Relaxed structures: amorphous SiO2/HfO2 with an oxide layer of 75% Na and 25% Al

Each slab has the added oxide between SiO2 below and HfO2 above. Learned potentials melted, quenched and relaxed it. DFT then relaxed only its middle, for up to 12 steps.

A slab (Al2Hf24Na6O102Si24), relaxed in r2SCAN:
158
Lattice="10.5 0 0 0 10.5 0 0 0 28" pbc="T T F"
O 8.038 7.598 5.197
O 9.515 9.741 5.22
O 1.297 8.131 5.283
O 1.598 0.231 5.447
O 1.614 5.299 5.4
O 8.597 4.931 5.583
O 2.584 2.646 5.697
O 6.602 9.758 5.676
Si 8.099 9.102 5.827
Si 0.568 9.525 5.78
Si 1.216 6.733 6.123
O 4.185 0.449 6.158
O 0.085 3.268 6.195
Si 1.607 3.85 6.205
Si 8.619 6.443 6.161
Si 2.69 1.112 6.28
O 10.165 6.702 6.563
Si 9.147 3.828 6.658
O 7.977 2.748 6.824
Si 5.559 10.349 6.816
O 8.351 9.051 7.439
O 0.426 9.484 7.407
O 7.773 6.522 7.534
O 2.138 6.81 7.458
O 6.371 1.012 7.563
O 2.039 4.202 7.723
O 2.243 1.185 7.849
O 9.152 0.88 8.024
Si 7.746 1.691 8.02
O 5.19 9.317 8.048
O 9.245 4.48 8.167
Si 9.56 9.828 8.194
Si 2.451 5.575 8.471
Si 8.066 5.465 8.714
O 4.051 5.562 8.717
O 6.657 4.666 8.794
Si 2.549 1.212 9.4
O 7.57 2.169 9.552
Si 4.599 9.654 9.57
O 3.768 2.245 9.722
Si 5.295 4.971 9.676
O 1.454 5.834 9.664
O 9.818 9.395 9.727
O 3.071 10.207 9.673
O 8.658 6.109 10.018
O 5.476 0.383 10.3
O 1.336 1.649 10.34
O 4.495 8.311 10.435
O 5.485 3.58 10.811
Si 4.845 1.854 10.887
O 5.256 5.979 10.931
Si 8.307 1.931 10.984
O 9.663 2.796 10.957
Si 1.403 5.696 11.248
Si 9.102 9.37 11.178
O 8.384 0.334 11.312
O 8.137 8.078 11.305
Si 0.704 2.653 11.46
O 1.495 4.09 11.572
Si 8.731 6.453 11.646
Si 4.303 7.167 11.611
O 10.467 6.217 11.779
O 2.747 6.512 11.77
O 7.649 5.181 12.008
O 7.336 2.558 12.117
Si 6.564 3.998 12.229
O 4.495 1.607 12.385
O 10.084 9.164 12.482
Na 6.012 9.781 12.556
O 0.708 1.974 12.889
O 4.892 7.708 12.961
O 8.783 6.885 13.339
O 5.842 4.194 13.618
Na 1.373 10.143 13.72
Si 9.357 8.352 13.777
Na 6.505 6.488 13.972
Na 3.928 2.96 14.085
Na 0.344 5.961 14.222
O 8.072 9.215 14.241
Al 10.363 2.243 14.43
O 8.746 1.49 14.516
Na 7.82 3.457 14.943
O 0.045 8.178 14.853
O 10.367 3.956 14.952
O 0.799 1.059 15.279
Al 8.334 0.042 15.35
O 6.99 10.417 16.532
O 4.25 2.818 16.691
O 1.39 6.247 16.725
O 9.405 6.259 16.704
O 9.429 9.919 16.655
O 4.147 6.232 16.797
O 6.637 6.258 16.772
O 9.476 2.638 16.943
O 6.719 2.876 16.887
O 4.462 9.733 16.863
O 1.488 2.863 16.985
Hf 0.087 4.45 16.978
Hf 0.162 7.986 16.984
O 1.501 9.66 16.978
Hf 0.317 1.025 17.167
Hf 5.422 1.137 17.211
Hf 5.248 7.891 17.25
Hf 5.37 4.545 17.268
Hf 2.647 6.228 18.33
Hf 8.087 6.299 18.261
Hf 8.092 9.873 18.346
Hf 2.821 2.805 18.391
Hf 8.115 2.762 18.402
O 9.164 8.101 18.426
Hf 2.859 9.759 18.393
O 9.146 4.546 18.514
O 3.959 1.05 18.574
O 9.204 0.964 18.722
O 3.942 4.523 18.652
O 3.9 7.952 18.663
O 6.632 8.136 18.691
O 1.507 1.01 18.844
O 6.626 1.03 18.828
O 1.385 4.586 18.809
O 6.638 4.589 18.829
O 1.374 7.917 18.788
O 2.546 2.785 20.485
O 7.798 2.784 20.489
O 2.549 6.285 20.482
O 7.8 6.284 20.488
O 2.549 9.785 20.483
O 7.799 9.785 20.487
O 0.019 2.785 20.68
O 5.269 2.783 20.679
O 0.02 6.285 20.679
O 5.273 6.284 20.679
O 0.02 9.785 20.676
O 5.271 9.785 20.68
Hf 1.135 1.036 20.966
Hf 6.386 1.035 20.972
Hf 1.134 4.536 20.966
Hf 6.385 4.533 20.97
Hf 1.136 8.035 20.964
Hf 6.387 8.034 20.969
Hf 3.798 2.782 22.07
Hf 9.049 2.784 22.073
Hf 3.799 6.283 22.066
Hf 9.05 6.284 22.072
Hf 3.799 9.783 22.069
Hf 9.051 9.783 22.07
O 2.503 1.036 22.441
O 7.755 1.036 22.447
O 2.502 4.539 22.44
O 7.753 4.536 22.446
O 2.504 8.038 22.439
O 7.754 8.037 22.445
O 4.945 1.034 22.496
O 10.197 1.033 22.493
O 4.944 4.532 22.492
O 10.196 4.535 22.494
O 4.946 8.033 22.492
O 10.197 8.035 22.492

A slab (Al2Hf24Na6O102Si24), relaxed in r2SCAN:
158
Lattice="10.5 0 0 0 10.5 0 0 0 28" pbc="T T F"
O 3.55 8.438 5.097
O 6.117 7.909 5.159
O 8.722 7.001 5.33
O 0.806 8.001 5.292
O 2.307 5.9 5.539
Si 2.321 7.546 5.719
O 5.354 0.035 5.756
O 6.654 5.325 5.8
Si 4.986 8.916 5.784
Si 7.18 6.887 5.889
O 6.625 2.439 6.161
Si 10.06 7.42 6.196
O 7.717 10.283 6.625
Si 6.469 0.862 6.681
O 0.992 3.598 6.732
Si 6.401 3.985 6.742
Si 1.484 5.181 6.787
O 0.138 6.085 6.957
O 9.618 8.591 7.248
O 4.889 4.062 7.312
O 2.421 7.739 7.334
O 7.299 7.582 7.375
O 4.834 8.659 7.39
Si 8.091 9.01 7.612
O 7.447 4.266 7.941
O 2.571 5.163 8.013
Si 1.266 2.675 8.067
O 0.709 1.144 8.18
Si 3.432 8.661 8.184
O 2.777 10.134 8.177
O 6.251 1.048 8.306
O 2.889 2.609 8.258
Si 3.678 4.028 8.379
O 5.986 6.142 9.141
O 7.856 9.546 9.099
Si 1.538 0.1 9.155
O 0.538 3.51 9.297
Si 7.315 5.162 9.306
Na 0.979 6.329 9.426
O 3.739 7.924 9.549
Si 6.884 0.266 9.608
O 8.714 5.826 9.717
O 4.093 4.378 9.889
O 0.982 9.24 9.862
O 5.607 10.102 10.32
O 1.784 1.005 10.438
Si 5.25 5.393 10.406
O 7.712 1.235 10.562
O 6.601 4.472 10.679
Si 0.315 3.536 10.931
O 10.065 7.61 11.068
Si 3.647 7.702 11.139
Si 9.246 6.213 11.27
O 2.085 7.316 11.333
O 0.005 5.09 11.362
Si 0.888 8.481 11.354
O 4.034 1.336 11.501
O 9.61 2.653 11.498
O 4.614 6.426 11.478
O 1.793 3.228 11.596
Si 2.454 1.706 11.72
Si 4.859 10.437 11.72
O 3.946 9.078 11.906
Si 8.503 1.49 12.001
O 8.18 6.359 12.376
O 9.16 0.291 12.745
O 1.025 9.228 12.731
O 5.963 0.09 12.846
O 7.386 2.217 13.017
O 2.078 1.213 13.168
Na 7.364 4.476 13.173
Na 8.891 8.637 13.543
Na 0.887 4.666 13.704
Si 6.305 1.293 13.917
Al 2.01 9.688 14.147
O 5.001 2.193 14.289
O 3.754 10.113 14.431
O 9.127 4.472 14.519
Hf 3.1 1.764 14.941
Na 9.805 1.59 14.992
O 2.349 8.032 14.989
O 6.979 0.614 15.189
O 2.033 3.42 15.18
O 10.1 6.998 15.151
O 1.517 0.366 15.403
Al 4.016 8.7 15.47
Si 9.358 5.593 15.589
O 5.543 7.87 15.693
Hf 1.139 7.18 16.546
O 0.072 5.132 16.636
O 8.141 5.877 16.71
O 3.18 1.924 16.987
O 8.57 1.914 17.004
O 8.375 9.021 16.965
O 3.347 9.281 17.022
Na 6.976 3.574 17.138
O 2.568 5.711 17.066
O 0.632 9.045 17.107
Hf 7.285 0.371 17.198
Hf 1.596 3.768 17.222
Hf 6.844 7.624 17.21
O 0.656 1.991 17.256
Hf 1.714 0.222 17.491
O 5.87 1.526 17.878
O 6.05 9.36 17.99
O 5.084 4.085 18.114
O 5.313 6.996 18.366
O 0.085 7.074 18.392
Hf 4.308 2.292 18.638
Hf 9.323 5.449 18.643
Hf 3.902 5.602 18.617
Hf 9.63 8.961 18.601
Hf 9.632 2.056 18.667
Hf 4.261 8.888 18.723
O 0.17 3.913 18.775
O 0.257 0.211 18.936
O 2.756 3.788 19.037
O 3.149 0.292 19.088
O 8.244 0.285 19.076
O 8.159 3.815 19.103
O 8.104 7.303 19.06
O 2.906 7.398 19.161
O 4.072 9.059 20.749
O 4.069 2.069 20.755
O 9.318 2.067 20.754
O 4.069 5.558 20.754
O 9.318 5.563 20.753
O 9.324 9.061 20.753
O 1.539 2.062 20.945
O 6.789 2.063 20.948
O 1.54 5.561 20.945
O 6.795 9.06 20.942
O 6.79 5.561 20.95
O 1.544 9.062 20.952
Hf 2.656 0.313 21.234
Hf 7.907 0.313 21.23
Hf 2.659 3.812 21.236
Hf 7.908 3.812 21.236
Hf 2.659 7.31 21.232
Hf 7.91 7.311 21.235
Hf 0.07 2.062 22.339
Hf 5.321 2.062 22.341
Hf 0.072 5.561 22.339
Hf 5.321 5.56 22.342
Hf 0.071 9.061 22.341
Hf 5.324 9.059 22.334
O 4.024 0.314 22.705
O 9.272 0.315 22.706
O 4.025 3.819 22.715
O 9.276 3.819 22.712
O 4.028 7.312 22.704
O 9.278 7.314 22.711
O 1.215 0.313 22.763
O 6.466 0.309 22.755
O 1.219 3.809 22.762
O 6.469 3.808 22.766
O 1.221 7.309 22.762
O 6.471 7.313 22.762

A slab (Al2Hf24Na6O102Si24), relaxed in r2SCAN:
158
Lattice="10.5 0 0 0 10.5 0 0 0 28" pbc="T T F"
O 10.174 3.996 5.118
O 0.719 6.55 5.186
O 10.313 9.225 5.279
O 7.575 3.194 5.42
O 9.475 1.37 5.509
O 2.319 4.42 5.497
O 6.128 1.006 5.596
Si 9.132 2.937 5.827
O 4.923 3.544 5.771
Si 0.816 5 5.75
Si 0.765 8.012 5.89
O 2.261 8.677 5.95
O 4.152 6.164 6.039
Si 6.217 2.586 6.097
Si 10.264 0.127 6.163
O 5.412 8.695 6.173
O 3.888 0.28 6.349
Si 3.755 4.588 6.269
O 1.303 0.606 6.379
Si 5.433 10.312 6.49
Si 2.505 10.096 6.752
Si 4.936 7.294 6.915
O 0.504 5.069 7.348
O 9.269 3.171 7.431
O 6.242 6.45 7.362
O 0.287 7.834 7.434
O 9.679 10.195 7.626
O 6.409 2.52 7.722
O 3.454 4.271 7.833
O 8.171 8.088 7.784
O 6.099 10.469 7.973
Si 9.75 4.507 8.216
O 4.032 7.667 8.219
Si 9.619 8.668 8.184
O 8.523 5.543 8.342
O 2.544 9.824 8.344
Si 7.463 6.754 8.355
Si 6.594 1.3 8.784
O 2.562 1.982 8.792
Si 3.027 3.394 9.088
Si 3.269 8.652 9.207
O 8.006 1.202 9.52
Na 0.938 0.802 9.555
O 10.459 4.117 9.606
O 9.764 8.723 9.798
O 7.025 7.072 9.853
O 5.494 1.619 9.959
O 2.261 7.806 10.148
O 4.344 9.392 10.135
O 3.237 4.173 10.454
O 5.409 5.421 10.988
Si 8.367 1.478 11.103
Si 0.04 3.423 11.115
O 1.042 2.225 11.268
O 8.986 2.919 11.311
Si 6.42 6.666 11.288
O 9.367 0.28 11.444
Si 9.764 9.219 11.374
Si 5.512 1.588 11.587
Si 4.274 4.481 11.706
Si 1.93 8.085 11.728
Si 4.63 9.199 11.716
O 0.864 9.32 11.732
O 5.759 8.061 11.877
O 7.057 1.456 12.04
O 4.828 2.958 12.117
O 4.859 0.23 12.219
O 0.216 4.6 12.178
O 7.448 6.155 12.388
O 8.942 8.393 12.421
O 3.272 8.662 12.417
O 1.342 6.855 12.5
Na 1.732 0.707 12.864
O 3.779 5.279 12.971
Si 0.613 5.645 13.325
Al 8.403 7.138 13.518
Na 5.98 5.661 13.939
O 9.762 6.177 14.021
O 1.57 5.027 14.444
O 2.869 10.478 14.665
O 4.574 7.544 14.777
O 7.355 7.223 14.924
Na 3.547 2.122 14.975
Hf 3.393 5.821 15.065
O 4.758 4.242 15.212
Al 3.441 8.955 15.163
Na 8.918 4.397 15.422
O 2.122 7.772 15.464
Hf 6.169 7.766 16.401
Na 0.868 0.607 16.484
O 7.175 9.564 16.594
O 2.119 2.597 16.677
O 9.935 2.635 16.726
O 10.115 9.051 16.741
O 4.538 9.283 16.69
O 2.303 5.53 16.83
O 4.688 2.078 16.924
O 10.149 5.755 16.907
O 4.892 6.054 16.895
Hf 0.766 7.462 16.922
Hf 5.721 3.938 16.954
O 7.154 2.339 17.083
O 7.462 4.908 17.19
Hf 0.892 4.001 17.317
Hf 6.098 0.594 17.359
O 7.517 7.503 18.008
Hf 8.743 9.273 18.226
O 2.302 0.37 18.27
Hf 8.852 2.125 18.324
Hf 3.196 2.164 18.33
O 2.197 7.672 18.313
Hf 3.531 5.893 18.442
Hf 8.718 5.884 18.383
Hf 3.448 9.28 18.48
O 7.529 0.443 18.7
O 4.762 4.101 18.74
O 9.98 0.519 18.779
O 9.968 7.535 18.845
O 4.798 0.429 18.904
O 2.134 3.953 18.859
O 9.794 4.013 18.872
O 4.683 7.562 18.94
O 3.561 2.278 20.51
O 8.812 2.28 20.515
O 3.552 5.763 20.513
O 8.802 5.764 20.515
O 3.559 9.267 20.512
O 8.811 9.267 20.513
O 0.835 2.269 20.705
O 6.086 2.273 20.707
O 0.829 5.766 20.709
O 6.078 5.772 20.714
O 0.836 9.264 20.701
O 6.081 9.268 20.708
Hf 4.971 0.522 20.996
Hf 10.222 0.516 20.995
Hf 4.965 4.02 21
Hf 10.212 4.016 21
Hf 4.965 7.519 21
Hf 10.217 7.515 20.997
Hf 2.303 2.269 22.092
Hf 7.554 2.272 22.097
Hf 2.298 5.764 22.096
Hf 7.549 5.769 22.1
Hf 2.302 9.264 22.092
Hf 7.552 9.269 22.094
O 1.154 0.514 22.52
O 3.593 0.521 22.461
O 6.405 0.52 22.523
O 8.845 0.521 22.461
O 1.148 4.016 22.526
O 3.589 4.018 22.471
O 6.398 4.02 22.529
O 8.839 4.02 22.476
O 1.15 7.517 22.525
O 3.59 7.517 22.468
O 6.4 7.524 22.53
O 8.842 7.517 22.466

A slab (Al2Hf24Na6O102Si24), relaxed in r2SCAN:
158
Lattice="10.5 0 0 0 10.5 0 0 0 28" pbc="T T F"
O 3.506 0.895 5.125
O 6.03 0.002 5.252
O 0.724 1.404 5.275
O 8.492 1.073 5.353
O 3.828 8.836 5.564
Si 4.524 10.298 5.788
Si 2.151 1.126 6.008
Si 9.848 1.529 6.132
O 1.508 7.546 6.125
Si 7.138 0.727 6.197
O 4.62 3.964 6.237
O 7.426 4.479 6.181
O 1.972 4.996 6.334
O 9.909 5.659 6.415
O 9.697 3.078 6.539
Si 2.565 8.672 6.608
O 1.912 10.171 6.729
O 6.497 2.115 6.768
Si 6.124 3.7 6.84
Si 0.924 6.165 6.799
O 2.488 2.455 6.903
Si 3.104 3.962 6.904
Si 8.919 4.444 6.887
O 4.598 0.019 7.426
O 9.974 0.565 7.445
O 7.571 10.186 7.381
O 3.237 8.404 8.082
Si 8.942 10.105 8.263
O 6.092 4.233 8.383
O 3.309 4.565 8.369
O 0.801 6.593 8.368
O 8.658 4.427 8.505
O 9.435 8.549 8.498
Si 4.135 9.627 8.711
Si 4.769 4.999 9.016
O 5.484 6.498 9.032
Si 10.476 7.634 9.362
O 5.496 9.139 9.421
O 8.585 0.353 9.572
O 3.349 0.06 9.8
Si 8.51 4.02 10.106
O 0.832 8.715 10.264
O 8.116 2.503 10.52
Si 6.151 6.12 10.512
O 9.706 6.77 10.481
O 4.848 4.998 10.696
O 7.434 5.173 10.678
O 9.9 4.262 10.931
Si 5.961 9.127 10.959
Si 8.461 0.893 11.099
O 7.209 10.033 11.338
Si 3.406 0.084 11.432
O 1.579 5.839 11.37
O 6.264 7.515 11.361
O 10.058 0.359 11.461
Si 0.01 5.696 11.476
Si 0.495 9.574 11.641
O 4.594 9.499 11.81
Na 2.854 7.577 11.94
O 3.768 1.548 12.05
Na 2.991 4.263 11.976
O 2.023 10.037 12.047
O 8.238 1.323 12.702
O 10.414 8.672 12.857
O 9.962 5.867 13.009
Na 7.834 8.431 12.978
Si 4.327 1.708 13.618
O 5.91 2.084 13.598
Na 9.743 3.261 13.84
Si 7.175 1.085 13.901
Al 10.169 7.296 13.995
O 3.678 7.845 14.105
O 6.631 10.07 14.065
O 3.755 3.117 14.192
O 2.428 5.183 14.286
O 3.978 0.397 14.415
O 1.258 2.637 14.901
O 8.713 7.675 14.852
Na 9.796 10.292 14.94
Si 2.439 3.729 14.979
Na 5.76 4.381 14.992
Al 2.654 6.765 15.001
Hf 4.946 9.162 14.966
O 8.042 1.637 15.143
O 0.985 7.337 15.167
O 5.927 7.479 15.644
O 2.527 3.892 16.597
O 7.23 4.043 16.61
Hf 8.018 7.848 16.729
O 3.864 9.18 16.684
O 10.054 1.077 16.808
O 2.859 6.742 16.803
O 6.788 9.485 16.769
O 10.033 3.554 16.867
O 4.82 5.152 16.897
O 9.943 8.921 16.881
Hf 8.264 2.381 17.021
Hf 1.21 2.227 17.113
O 3.327 1.466 17.186
O 6.153 1.66 17.307
Hf 0.826 7.402 17.279
O 9.55 6.408 17.444
Hf 4.88 7.268 17.407
Si 4.691 1.898 17.941
O 6.876 6.65 17.921
Hf 6.356 4.787 18.267
Hf 3.101 4.949 18.319
Hf 3.102 10.049 18.415
Hf 9.963 10.23 18.407
O 1.345 0.647 18.477
Hf 10.065 4.729 18.458
Hf 6.629 10.298 18.538
O 8.296 0.953 18.595
O 1.275 5.896 18.571
O 1.401 8.673 18.749
O 4.635 3.319 18.759
O 1.249 3.378 18.837
O 8.249 3.691 18.886
O 4.806 8.704 18.919
O 8.257 8.861 18.853
O 4.73 0.708 19.058
O 4.592 6.035 19.068
O 2.997 4.596 20.537
O 6.502 4.595 20.533
O 10.012 4.595 20.537
O 3.006 9.844 20.545
O 6.51 9.845 20.547
O 10.011 9.846 20.541
O 3.009 2.068 20.738
O 6.513 2.07 20.735
O 10.011 2.069 20.74
O 3.005 7.32 20.738
O 6.506 7.319 20.73
O 10.005 7.32 20.733
Hf 1.26 3.186 21.026
Hf 4.759 3.185 21.019
Hf 8.263 3.184 21.022
Hf 1.255 8.437 21.026
Hf 4.757 8.437 21.029
Hf 8.257 8.437 21.025
Hf 3.01 0.599 22.128
Hf 6.512 0.602 22.128
Hf 10.011 0.598 22.129
Hf 3.003 5.847 22.123
Hf 6.504 5.849 22.118
Hf 10.005 5.851 22.122
O 4.763 1.749 22.548
O 1.256 4.557 22.499
O 4.752 4.556 22.488
O 8.256 4.559 22.489
O 8.253 6.999 22.549
O 1.258 9.806 22.5
O 4.76 9.807 22.502
O 8.264 9.806 22.499
O 1.262 1.748 22.556
O 8.261 1.749 22.555
O 1.252 6.999 22.552
O 4.757 6.996 22.55

A slab (Al2Hf24Na6O102Si24), relaxed in r2SCAN:
158
Lattice="10.5 0 0 0 10.5 0 0 0 28" pbc="T T F"
O 4.682 3.587 5.178
O 3.889 1.062 5.262
O 7.399 4.626 5.29
O 5.248 6.187 5.255
O 4.439 8.883 5.352
O 2.062 2.992 5.614
O 0.279 1.008 5.694
Si 5.783 4.693 5.673
Si 3.622 2.554 5.901
O 9.86 3.636 5.866
O 9.553 6.292 6.024
Si 5.192 7.603 6.05
O 8.658 9.953 5.95
Si 4.602 10.347 6.059
O 6.201 0.14 6.226
Si 0.587 2.57 6.186
Si 8.778 4.847 6.19
O 6.732 8.081 6.327
O 0.325 8.695 6.461
Si 10.162 10.208 6.492
Si 7.301 9.563 6.729
Si 10.303 7.266 7.115
O 5.727 4.439 7.265
O 4.367 7.405 7.42
O 3.867 2.398 7.52
O 4.069 10.345 7.604
O 8.222 4.952 7.737
O 1.017 6.368 7.731
O 0.714 2.523 7.802
O 10.142 0.188 8.046
O 7.586 9.566 8.332
Si 6.739 4.906 8.423
O 9.318 7.638 8.359
Si 4.22 1.172 8.546
Si 10.347 1.604 8.813
O 3.282 5.648 8.941
Si 4.479 6.776 8.893
O 8.873 2.197 9.046
O 6.013 6.221 9.013
Na 1.722 9.733 9.053
O 5.735 1.252 9.154
Si 1.707 6.005 9.171
Si 8.529 8.675 9.336
O 6.791 3.811 9.585
O 3.241 0.983 9.803
O 0.886 4.766 9.813
O 0.71 1.459 10.129
O 1.724 7.369 10.085
Si 8.024 2.983 10.181
O 4.264 7.722 10.179
O 9.582 9.559 10.247
O 7.637 7.937 10.461
Si 6.005 1.025 10.757
O 8.99 4.031 10.901
O 2.672 9.561 11.039
Si 2.911 7.98 11.086
O 6.099 9.934 11.054
O 7.367 1.858 11.17
Si 0.001 4.586 11.185
Si 3.442 0.482 11.606
O 4.761 1.555 11.61
Si 0.729 1.776 11.713
Si 6.962 8.726 11.737
O 0.015 5.958 11.899
Si 9.674 9.753 11.883
O 0.596 3.33 12.052
O 10.019 0.831 12.244
O 2.12 1.288 12.342
O 2.936 7.328 12.536
O 8.168 9.602 12.469
O 0.198 8.773 12.587
O 6.266 7.775 12.797
O 3.834 10.314 13.066
Al 10.367 7.099 13.166
Na 8.348 1.72 13.58
O 8.782 7.088 13.72
Al 7.13 6.749 14.034
Si 2.586 7.331 14.165
Hf 2.367 0.219 14.447
O 1.089 6.762 14.359
Na 5.32 9.263 14.614
O 6.78 5.187 14.72
O 2.614 8.818 14.813
Na 8.522 9.116 14.777
Na 5.512 3.05 14.95
O 3.69 6.429 14.906
O 7.039 0.734 15.025
O 0.485 0.819 15.076
O 3.624 1.238 15.517
O 6.921 7.603 15.576
Na 0.233 6.069 16.465
Hf 6.905 5.905 16.665
O 5.236 4.467 16.761
O 2.049 4.65 16.778
Hf 3.614 5.877 16.813
O 8.938 9.848 16.836
Hf 7.168 0.552 16.904
O 8.73 4.997 16.917
O 5.399 9.776 16.946
Hf 10.484 0.755 17.008
O 1.918 10.368 17.132
Hf 3.882 0.672 17.408
O 8.584 1.93 17.378
O 2.709 7.448 17.549
O 5.708 1.795 17.604
O 5.229 6.807 17.664
O 0.417 2.475 17.878
O 0.103 7.693 18.112
Hf 9.013 3.704 18.331
O 7.473 7.425 18.275
O 3.389 2.3 18.455
Hf 5.222 3.511 18.51
Hf 1.85 3.708 18.473
Hf 5.646 8.527 18.502
Hf 8.969 8.665 18.523
Hf 1.753 8.811 18.476
O 7.081 4.37 18.895
O 7.171 9.957 18.943
O 0.144 4.751 19.027
O 3.649 4.831 18.962
O 3.734 9.756 18.974
O 0.062 10.164 18.956
O 1.889 3.538 20.618
O 5.387 3.538 20.618
O 8.883 3.54 20.621
O 1.898 8.788 20.614
O 5.399 8.788 20.619
O 8.894 8.79 20.615
O 1.891 0.817 20.808
O 5.392 0.816 20.815
O 8.891 0.82 20.812
O 1.892 6.067 20.812
O 5.394 6.067 20.814
O 8.893 6.067 20.813
Hf 0.141 4.954 21.101
Hf 3.642 4.954 21.099
Hf 7.141 4.952 21.102
Hf 0.141 10.205 21.094
Hf 3.641 10.203 21.098
Hf 7.142 10.203 21.101
Hf 1.889 2.289 22.201
Hf 5.388 2.291 22.203
Hf 8.888 2.29 22.205
Hf 1.895 7.541 22.2
Hf 5.396 7.54 22.205
Hf 8.895 7.541 22.202
O 0.141 1.142 22.625
O 3.636 1.145 22.624
O 7.14 1.143 22.629
O 0.134 3.585 22.575
O 3.637 3.588 22.576
O 7.132 3.585 22.579
O 0.145 6.394 22.628
O 3.644 6.397 22.624
O 7.146 6.393 22.629
O 0.144 8.836 22.567
O 3.646 8.839 22.576
O 7.147 8.837 22.577

A slab (Al2Hf24Na6O102Si24), relaxed in r2SCAN:
158
Lattice="10.5 0 0 0 10.5 0 0 0 28" pbc="T T F"
O 6.337 0.711 5.329
O 6.951 3.549 5.26
O 4.456 2.57 5.63
O 8.089 6.135 5.585
O 9.718 8.455 5.642
Si 6.037 2.273 5.771
O 7.079 8.586 5.811
O 1.895 8.942 5.794
O 0.237 0.528 5.936
Si 7.242 4.876 6.232
Si 8.378 7.651 6.177
Si 0.393 9.435 6.235
O 2.039 2.406 6.267
O 3.613 6.975 6.321
O 4.548 9.423 6.301
Si 6.135 9.835 6.251
O 5.799 5.492 6.625
Si 3.227 8.515 6.649
Si 0.662 1.818 6.842
O 9.952 2.892 6.757
Si 3.451 2.865 6.886
O 3.433 4.455 7.168
Si 4.321 5.8 7.191
O 6.229 2.314 7.369
O 8.01 4.345 7.576
O 6.647 10.227 7.748
O 8.595 7.397 7.765
O 0.296 9.447 7.848
Si 8.977 3.139 8.04
O 2.76 8.645 8.223
O 3.767 2.085 8.303
Si 6.831 1.205 8.369
O 6.139 8.142 8.383
O 0.946 1.65 8.453
O 8.358 1.677 8.471
Na 0.878 5.275 8.49
O 4.397 6.359 8.688
Si 1.286 8.733 8.91
Si 7.679 7.945 8.958
O 0.512 7.299 9.087
O 9.877 3.44 9.367
Si 5.539 7.159 9.513
O 8.317 9.3 9.578
O 5.911 1.293 9.69
Si 4.394 1.897 9.836
Si 0.234 2.082 9.898
O 7.109 6.704 9.922
O 1.361 9.76 10.131
O 9.799 0.879 10.534
O 3.446 0.817 10.615
O 4.583 3.296 10.66
O 4.908 7.889 10.757
Si 9.024 9.982 10.879
O 1.245 2.719 10.991
Na 0.306 6.708 11.345
Si 2.368 10.276 11.263
O 9.582 8.612 11.687
O 2.937 8.92 11.938
Si 4.523 8.653 12.124
O 7.901 10.201 12.072
Si 4.681 3.718 12.283
O 1.412 0.396 12.378
Si 1.506 3.53 12.455
O 5.211 10.017 12.495
O 3.095 4.005 12.607
O 0.637 4.832 12.586
O 5.551 5.133 12.592
O 7.204 7.486 12.64
Si 8.264 8.726 12.778
O 5.264 2.468 13.087
O 4.621 7.501 13.283
Si 5.98 6.562 13.385
Al 5.061 0.817 13.717
O 1.301 2.482 13.738
Si 1.773 0.912 13.884
O 3.324 0.641 14.176
Na 2.104 5.685 14.229
O 8.897 8.917 14.216
O 6.154 0.3 14.945
Na 8.393 0.939 14.889
O 6.441 6.481 14.884
O 0.825 10.472 14.859
Na 8.828 5.827 15.001
O 0.754 7.342 14.985
Na 3.452 8.886 14.984
Al 10.448 8.87 15.006
O 2.173 5.256 16.646
O 7.455 1.906 16.732
O 4.846 8.726 16.729
O 10.069 9.024 16.72
O 2.154 1.839 16.777
O 10.163 1.844 16.783
O 4.956 5.211 16.836
O 7.486 5.169 16.784
O 10.184 5.232 16.778
O 2.095 8.849 16.835
O 7.357 8.758 16.761
Hf 6.178 0.045 16.941
O 4.943 1.891 16.871
Hf 6.24 6.997 17
Hf 1.024 6.973 17.062
Hf 1.015 0.151 17.215
Hf 0.999 3.537 17.199
Hf 6.245 3.534 17.255
Hf 3.594 1.807 18.326
Hf 8.8 1.802 18.308
Hf 3.606 5.3 18.302
Hf 8.824 5.281 18.327
Hf 3.588 8.799 18.32
Hf 8.732 8.811 18.293
O 7.687 0.075 18.455
O 2.474 7.009 18.5
O 7.691 7.009 18.494
O 2.455 0.084 18.611
O 2.441 3.582 18.59
O 4.961 0.02 18.706
O 7.686 3.535 18.692
O 4.995 7.045 18.728
O 10.223 7.092 18.668
O 10.219 0.08 18.777
O 4.964 3.561 18.828
O 10.237 3.554 18.776
O 3.824 1.808 20.445
O 9.075 1.808 20.439
O 3.825 5.307 20.446
O 9.075 5.308 20.44
O 3.826 8.807 20.445
O 9.076 8.807 20.441
O 1.103 1.803 20.641
O 6.351 1.803 20.641
O 1.103 5.303 20.639
O 6.351 5.304 20.64
O 1.104 8.803 20.637
O 6.353 8.802 20.641
Hf 5.24 0.052 20.93
Hf 10.491 0.053 20.924
Hf 5.239 3.553 20.929
Hf 10.49 3.553 20.924
Hf 5.239 7.053 20.929
Hf 10.49 7.053 20.923
Hf 2.575 1.801 22.03
Hf 7.828 1.802 22.025
Hf 2.575 5.302 22.029
Hf 7.827 5.303 22.026
Hf 2.575 8.801 22.028
Hf 7.828 8.801 22.027
O 3.871 0.054 22.402
O 9.122 0.056 22.397
O 3.871 3.554 22.404
O 9.122 3.554 22.396
O 3.871 7.056 22.403
O 9.123 7.055 22.398
O 1.431 0.052 22.452
O 6.683 0.052 22.453
O 1.43 3.553 22.452
O 6.682 3.553 22.452
O 1.429 7.052 22.451
O 6.682 7.052 22.454
